Relaxed surfaces of LaAu2Bi (P63/mmc)

Miller indices refer to the conventional cell with roughly a = 5.0 Å, c = 9.5 Å. A slab's termination, or an adsorbate's site, needn't be the most stable one. Unless it was free, the lattice is the bulk crystal's, which may come from another functional.

A (10-12) slab (12 Au, 6 Bi and 6 La atoms), relaxed in RPBE with the first 10 atoms held:
24
Lattice="5.0179 0 0 0 13.0759 0 0 0 25.101" pbc="T T F"
Au 2.509 11.146 10.788
Au 0 0.563 11.067
La 2.509 8.161 12.009
Au 0 6.139 12.149
Bi 2.509 4.411 12.551
Bi 0 10.949 12.551
Au 0 2.683 12.952
La 2.509 0.66 13.092
Au 0 8.258 14.034
Au 2.509 10.751 14.314
Au 2.509 3.446 8.136
Bi 0 7.179 8.948
Au 2.509 8.903 8.981
La 0 10.93 9.086
Bi 2.509 0.622 9.264
Au 2.509 5.769 9.786
La 0 3.572 9.999
La 0 5.249 15.102
Au 2.509 3.052 15.315
Bi 2.509 8.199 15.837
La 0 10.967 16.015
Au 2.509 12.994 16.12
Bi 0 1.642 16.153
Au 2.509 5.375 16.965

A (10-12) slab (12 Au, 6 Bi and 6 La atoms), relaxed in RPBE with the first 13 atoms held:
24
Lattice="5.0179 0 0 0 13.0759 0 0 0 25.101" pbc="T T F"
Au 2.509 3.446 6.886
Bi 0 7.179 7.698
Au 2.509 8.903 7.731
La 0 10.93 7.836
Bi 2.509 0.622 8.014
Au 2.509 5.769 8.536
La 0 3.572 8.749
Au 2.509 11.146 9.538
Au 0 0.563 9.817
La 2.509 8.161 10.759
Au 0 6.139 10.899
Bi 2.509 4.411 11.301
Bi 0 10.949 11.301
La 2.509 0.658 11.717
Au 0 2.497 11.935
Au 0 8.171 12.909
Au 2.509 10.773 12.963
La 0 5.186 13.84
Au 2.509 3.008 14.036
Bi 2.509 8.252 14.601
La 0 10.985 14.723
Au 2.509 13.013 14.774
Bi 0 1.642 15.004
Au 2.509 5.377 15.668

A (10-12) slab with H added as an adsorbate (24 Au, 12 Bi, 1 H and 12 La atoms), relaxed in RPBE with the first 26 atoms held:
49
Lattice="10.0358 0 0 0 13.0759 0 0 0 25.101" pbc="T T F"
Au 2.509 3.446 6.886
Au 7.527 3.446 6.886
Bi 0 7.179 7.698
Bi 5.018 7.179 7.698
Au 2.509 8.903 7.731
Au 7.527 8.903 7.731
La 0 10.93 7.836
La 5.018 10.93 7.836
Bi 2.509 0.622 8.014
Bi 7.527 0.622 8.014
Au 2.509 5.769 8.536
Au 7.527 5.769 8.536
La 0 3.572 8.749
La 5.018 3.572 8.749
Au 2.509 11.146 9.538
Au 7.527 11.146 9.538
Au 0 0.563 9.817
Au 5.018 0.563 9.817
La 2.509 8.161 10.759
La 7.527 8.161 10.759
Au 0 6.139 10.899
Au 5.018 6.139 10.899
Bi 2.509 4.411 11.301
Bi 7.527 4.411 11.301
Bi 0 10.949 11.301
Bi 5.018 10.949 11.301
La 2.485 0.658 11.734
La 7.533 0.702 11.799
Au 10.03 2.56 11.827
Au 4.991 2.496 11.922
Au 5.032 8.159 12.899
Au 10.031 8.178 12.898
Au 2.509 10.755 12.96
Au 7.518 10.851 12.958
La 5.053 5.17 13.836
La 0.114 5.191 13.85
Au 2.499 3.025 14.117
Au 7.628 3.132 14.132
Bi 2.516 8.227 14.603
Bi 7.54 8.291 14.575
Bi 0.01 1.544 14.73
La 5.022 10.852 14.774
La 10.004 11.008 14.759
Au 2.643 12.977 14.798
Bi 5.167 1.624 14.883
Au 7.342 12.871 15.167
Au 7.587 5.523 15.645
Au 2.605 5.391 15.71
H 8.255 11.933 16.272

A (10-12) slab (24 Au, 12 Bi and 12 La atoms), relaxed in RPBE with the first 26 atoms held:
48
Lattice="10.0358 0 0 0 13.0759 0 0 0 25.101" pbc="T T F"
Au 2.509 3.446 6.886
Au 7.527 3.446 6.886
Bi 0 7.179 7.698
Bi 5.018 7.179 7.698
Au 2.509 8.903 7.731
Au 7.527 8.903 7.731
La 0 10.93 7.836
La 5.018 10.93 7.836
Bi 2.509 0.622 8.014
Bi 7.527 0.622 8.014
Au 2.509 5.769 8.536
Au 7.527 5.769 8.536
La 0 3.572 8.749
La 5.018 3.572 8.749
Au 2.509 11.146 9.538
Au 7.527 11.146 9.538
Au 0 0.563 9.817
Au 5.018 0.563 9.817
La 2.509 8.161 10.759
La 7.527 8.161 10.759
Au 0 6.139 10.899
Au 5.018 6.139 10.899
Bi 2.509 4.411 11.301
Bi 7.527 4.411 11.301
Bi 0 10.949 11.301
Bi 5.018 10.949 11.301
La 2.508 0.666 11.719
La 7.528 0.665 11.721
Au 5.019 2.502 11.919
Au 10.034 2.504 11.92
Au -0.001 8.167 12.906
Au 5.02 8.167 12.909
Au 2.508 10.765 12.96
Au 7.527 10.766 12.963
La 0.001 5.186 13.848
La 5.015 5.185 13.843
Au 2.504 3.019 14.017
Au 7.531 3.019 14.024
Bi 2.508 8.239 14.593
Bi 7.528 8.243 14.595
La 0.001 10.986 14.721
La 5.015 10.979 14.722
Au 2.513 13.001 14.777
Au 7.521 13.001 14.779
Bi 0.001 1.612 14.974
Bi 5.017 1.615 14.96
Au 2.511 5.367 15.687
Au 7.523 5.373 15.682

A (10-12) slab (24 Au, 12 Bi and 12 La atoms), relaxed in RPBE with the first 26 atoms held:
48
Lattice="10.0358 0 0 0 13.0759 0 0 0 25.101" pbc="T T F"
Au 2.509 3.446 6.886
Au 7.527 3.446 6.886
Bi 0 7.179 7.698
Bi 5.018 7.179 7.698
Au 2.509 8.903 7.731
Au 7.527 8.903 7.731
La 0 10.93 7.836
La 5.018 10.93 7.836
Bi 2.509 0.622 8.014
Bi 7.527 0.622 8.014
Au 2.509 5.769 8.536
Au 7.527 5.769 8.536
La 0 3.572 8.749
La 5.018 3.572 8.749
Au 2.509 11.146 9.538
Au 7.527 11.146 9.538
Au 0 0.563 9.817
Au 5.018 0.563 9.817
La 2.509 8.161 10.759
La 7.527 8.161 10.759
Au 0 6.139 10.899
Au 5.018 6.139 10.899
Bi 2.509 4.411 11.301
Bi 7.527 4.411 11.301
Bi 0 10.949 11.301
Bi 5.018 10.949 11.301
La 7.527 0.738 11.747
La 2.509 0.737 11.752
Au 0.001 2.59 11.784
Au 5.017 2.59 11.784
Au 2.509 10.845 12.91
Au 7.527 10.844 12.906
Au 5.027 8.11 12.951
Au 10.026 8.11 12.951
La 0.012 5.053 13.843
La 5.006 5.053 13.843
Bi 2.509 8.345 14.607
Bi 7.527 8.363 14.638
Bi 5.02 1.557 14.651
Bi 10.034 1.557 14.651
La 0 10.953 14.719
La 5.018 10.953 14.719
Au 2.509 3.034 14.822
Au 7.527 3.049 14.775
Au 2.509 12.943 14.869
Au 7.527 12.944 14.862
Au 2.509 5.651 15.629
Au 7.527 5.656 15.595

A (10-12) slab with Cl added as an adsorbate (24 Au, 12 Bi, 1 Cl and 12 La atoms), relaxed in RPBE with the first 26 atoms held:
49
Lattice="10.0358 0 0 0 13.0759 0 0 0 25.101" pbc="T T F"
Au 2.509 3.446 6.886
Au 7.527 3.446 6.886
Bi 0 7.179 7.698
Bi 5.018 7.179 7.698
Au 2.509 8.903 7.731
Au 7.527 8.903 7.731
La 0 10.93 7.836
La 5.018 10.93 7.836
Bi 2.509 0.622 8.014
Bi 7.527 0.622 8.014
Au 2.509 5.769 8.536
Au 7.527 5.769 8.536
La 0 3.572 8.749
La 5.018 3.572 8.749
Au 2.509 11.146 9.538
Au 7.527 11.146 9.538
Au 0 0.563 9.817
Au 5.018 0.563 9.817
La 2.509 8.161 10.759
La 7.527 8.161 10.759
Au 0 6.139 10.899
Au 5.018 6.139 10.899
Bi 2.509 4.411 11.301
Bi 7.527 4.411 11.301
Bi 0 10.949 11.301
Bi 5.018 10.949 11.301
La 2.501 0.653 11.703
La 7.535 0.654 11.703
Au 0.001 2.49 11.941
Au 5.017 2.473 11.959
Au 0 8.184 12.933
Au 5.017 8.179 12.902
Au 2.455 10.773 13.013
Au 7.58 10.773 13.012
La 0 5.198 13.84
La 5.019 5.198 13.832
Au 2.519 3.014 14
Au 7.517 3.013 13.999
Bi 2.532 8.212 14.558
Bi 7.504 8.212 14.558
La 5.019 10.956 14.737
Au 2.564 13.056 14.735
Au 7.472 13.056 14.734
Bi 0 1.689 14.961
Bi 5.018 1.689 15.045
La 0 11.017 15.031
Au 2.519 5.36 15.669
Au 7.519 5.359 15.669
Cl 0.011 10.656 17.622

A (10-12) slab with Cl added as an adsorbate (24 Au, 12 Bi, 1 Cl and 12 La atoms), relaxed in RPBE with the first 26 atoms held:
49
Lattice="10.0358 0 0 0 13.0759 0 0 0 25.101" pbc="T T F"
Au 2.509 3.446 6.886
Au 7.527 3.446 6.886
Bi 0 7.179 7.698
Bi 5.018 7.179 7.698
Au 2.509 8.903 7.731
Au 7.527 8.903 7.731
La 0 10.93 7.836
La 5.018 10.93 7.836
Bi 2.509 0.622 8.014
Bi 7.527 0.622 8.014
Au 2.509 5.769 8.536
Au 7.527 5.769 8.536
La 0 3.572 8.749
La 5.018 3.572 8.749
Au 2.509 11.146 9.538
Au 7.527 11.146 9.538
Au 0 0.563 9.817
Au 5.018 0.563 9.817
La 2.509 8.161 10.759
La 7.527 8.161 10.759
Au 0 6.139 10.899
Au 5.018 6.139 10.899
Bi 2.509 4.411 11.301
Bi 7.527 4.411 11.301
Bi 0 10.949 11.301
Bi 5.018 10.949 11.301
La 2.509 0.727 11.636
La 7.527 0.605 11.763
Au 5.06 2.496 11.932
Au 9.994 2.496 11.933
Au 5.106 8.191 12.921
Au 9.948 8.191 12.92
Au 2.509 10.819 12.909
Au 7.527 10.722 13.093
La 0.02 5.194 13.833
La 4.999 5.193 13.833
Au 2.51 3.048 14.04
Au 7.527 3.044 13.992
Bi 2.509 8.151 14.403
Au 2.507 0.116 14.559
Bi 7.527 8.233 14.676
Au 7.529 12.919 14.839
La 0.24 10.978 14.93
La 4.778 10.979 14.93
Bi 5.071 1.645 14.966
Bi 9.983 1.647 14.968
Au 7.527 5.373 15.649
Au 2.509 5.388 15.703
Cl 2.511 11.004 16.9
